Relaxed point defects in HfZr3C4 (Pm-3m)

Each is one defect in a periodic cell, named by the atoms that it adds and removes. Nearby atoms may have rearranged, and its site needn't be the most stable one. Unless it was free, the lattice is the bulk crystal's, which may come from another functional.

Ba in place of one Hf atom (BaC32Hf7Zr24), relaxed in r2SCAN:
64
Lattice="9.3877 0 0 0 9.3877 0 0 0 9.3877" pbc="T T T"
Ba 0 0 0
C 2.531 0 0
Hf 4.694 0 0
C 6.856 0 0
Zr 2.38 2.38 0
C 4.694 2.368 0
Zr 7.008 2.38 0
C 0 2.531 0
Hf 0 4.694 0
C 2.368 4.694 0
Hf 4.694 4.694 0
C 7.02 4.694 0
C 0 6.856 0
Zr 2.38 7.008 0
C 4.694 7.02 0
Zr 7.008 7.008 0
C 2.348 2.348 2.348
C 7.04 2.348 2.348
C 2.348 7.04 2.348
C 7.04 7.04 2.348
Zr 2.38 0 2.38
C 4.694 0 2.368
Zr 7.008 0 2.38
Zr 0 2.38 2.38
Zr 4.694 2.356 2.356
C 0 4.694 2.368
Zr 2.356 4.694 2.356
C 4.694 4.694 2.353
Zr 7.032 4.694 2.356
Zr 0 7.008 2.38
Zr 4.694 7.032 2.356
C 0 0 2.531
Hf 0 0 4.694
C 2.368 0 4.694
Hf 4.694 0 4.694
C 7.02 0 4.694
C 0 2.368 4.694
Zr 2.356 2.356 4.694
C 4.694 2.353 4.694
Zr 7.032 2.356 4.694
Hf 0 4.694 4.694
C 2.353 4.694 4.694
Hf 4.694 4.694 4.694
C 7.034 4.694 4.694
C 0 7.02 4.694
Zr 2.356 7.032 4.694
C 4.694 7.034 4.694
Zr 7.032 7.032 4.694
C 0 0 6.856
Zr 2.38 0 7.008
C 4.694 0 7.02
Zr 7.008 0 7.008
C 2.348 2.348 7.04
C 7.04 2.348 7.04
Zr 0 2.38 7.008
Zr 4.694 2.356 7.032
C 0 4.694 7.02
Zr 2.356 4.694 7.032
C 4.694 4.694 7.034
Zr 7.032 4.694 7.032
Zr 0 7.008 7.008
C 2.348 7.04 7.04
Zr 4.694 7.032 7.032
C 7.04 7.04 7.04

Ba in place of one Zr atom (BaC32Hf8Zr23), relaxed in r2SCAN:
64
Lattice="9.3877 0 0 0 9.3877 0 0 0 9.3877" pbc="T T T"
Ba 0 2.347 2.347
C 2.513 2.347 2.347
Zr 4.694 2.347 2.347
C 6.875 2.347 2.347
Zr 2.379 4.726 2.347
C 4.694 4.711 2.347
Zr 7.009 4.726 2.347
C 0 4.855 2.347
Zr 0 7.041 2.347
C 2.364 7.041 2.347
Zr 4.694 7.041 2.347
C 7.024 7.041 2.347
C 0 9.227 2.347
Zr 2.379 9.356 2.347
C 4.694 9.37 2.347
Zr 7.009 9.356 2.347
Zr 2.379 2.347 4.726
C 4.694 2.347 4.711
Zr 7.009 2.347 4.726
Hf 0 4.73 4.73
C 2.348 4.695 4.695
Hf 4.694 4.702 4.702
C 7.04 4.695 4.695
C 0 7.041 4.711
Zr 2.355 7.041 4.702
C 4.694 7.041 4.7
Zr 7.033 7.041 4.702
Hf 0 9.352 4.73
C 2.348 9.386 4.695
Hf 4.694 9.38 4.702
C 7.04 9.386 4.695
C 0 2.347 4.855
Zr 0 2.347 7.041
C 2.364 2.347 7.041
Zr 4.694 2.347 7.041
C 7.024 2.347 7.041
C 0 4.711 7.041
Zr 2.355 4.702 7.041
C 4.694 4.7 7.041
Zr 7.033 4.702 7.041
Zr 0 7.041 7.041
C 2.353 7.041 7.041
Zr 4.694 7.041 7.041
C 7.035 7.041 7.041
C 0 9.371 7.041
Zr 2.355 9.38 7.041
C 4.694 9.382 7.041
Zr 7.033 9.38 7.041
C 0 2.347 9.227
Zr 2.379 2.347 9.356
C 4.694 2.347 9.37
Zr 7.009 2.347 9.356
Hf 0 4.73 9.352
C 2.348 4.695 9.386
Hf 4.694 4.702 9.38
C 7.04 4.695 9.386
C 0 7.041 9.371
Zr 2.355 7.041 9.38
C 4.694 7.041 9.382
Zr 7.033 7.041 9.38
Hf 0 9.352 9.352
C 2.348 9.386 9.386
Hf 4.694 9.38 9.38
C 7.04 9.386 9.386

Ba in place of one C atom (BaC31Hf8Zr24), relaxed in r2SCAN:
64
Lattice="9.3877 0 0 0 9.3877 0 0 0 9.3877" pbc="T T T"
C 2.348 0.011 0.01
C 0.013 2.346 0.01
C 4.687 2.344 0.022
C 2.346 4.685 0.022
Hf 4.692 4.69 0.009
C 0.013 0.011 2.345
C 4.688 0.022 2.344
Zr 5.076 2.313 2.315
C 7.112 2.343 2.343
Zr 9.162 2.327 2.328
C 0.022 4.687 2.344
C 4.663 4.66 2.343
Zr 7.058 4.741 2.346
Zr 2.312 5.069 2.315
C 7.036 7.035 2.346
C 2.344 7.105 2.343
Zr 4.742 7.055 2.346
Zr 9.33 7.057 2.345
Zr 2.327 9.155 2.328
Zr 7.059 9.328 2.345
Ba 2.486 2.475 2.466
C 2.346 0.021 4.685
Hf 4.693 0.009 4.69
C 0.022 2.345 4.686
C 4.664 2.343 4.66
Zr 7.058 2.346 4.741
Hf 0.009 4.692 4.691
C 2.344 4.663 4.662
Hf 4.68 4.678 4.677
C 7.043 4.692 4.692
C 4.694 7.041 4.691
Zr 7.036 7.035 4.702
C 9.384 7.042 4.697
Zr 2.348 7.055 4.741
C 7.044 9.383 4.697
Hf 9.384 9.383 4.701
Zr 2.313 2.314 5.063
C 7.036 2.346 7.035
C 4.693 4.692 7.04
Zr 7.036 4.703 7.035
C 9.385 4.697 7.041
C 2.348 7.035 7.035
Zr 4.704 7.035 7.035
C 7.036 7.035 7.035
Zr 9.375 7.036 7.035
C 4.699 9.383 7.041
Zr 7.037 9.374 7.035
C 9.38 9.378 7.043
C 2.344 2.343 7.1
Zr 4.742 2.347 7.054
Zr 9.33 2.346 7.055
Zr 2.348 4.741 7.054
Zr 2.347 9.329 7.055
Zr 2.326 2.327 9.15
Zr 7.06 2.346 9.328
Zr 2.347 7.057 9.328
C 7.044 4.697 9.383
Hf 9.385 4.701 9.382
C 4.698 7.042 9.383
Zr 7.037 7.036 9.373
C 9.38 7.043 9.378
Hf 4.702 9.384 9.383
C 7.045 9.379 9.378
Hf 9.377 9.375 9.375
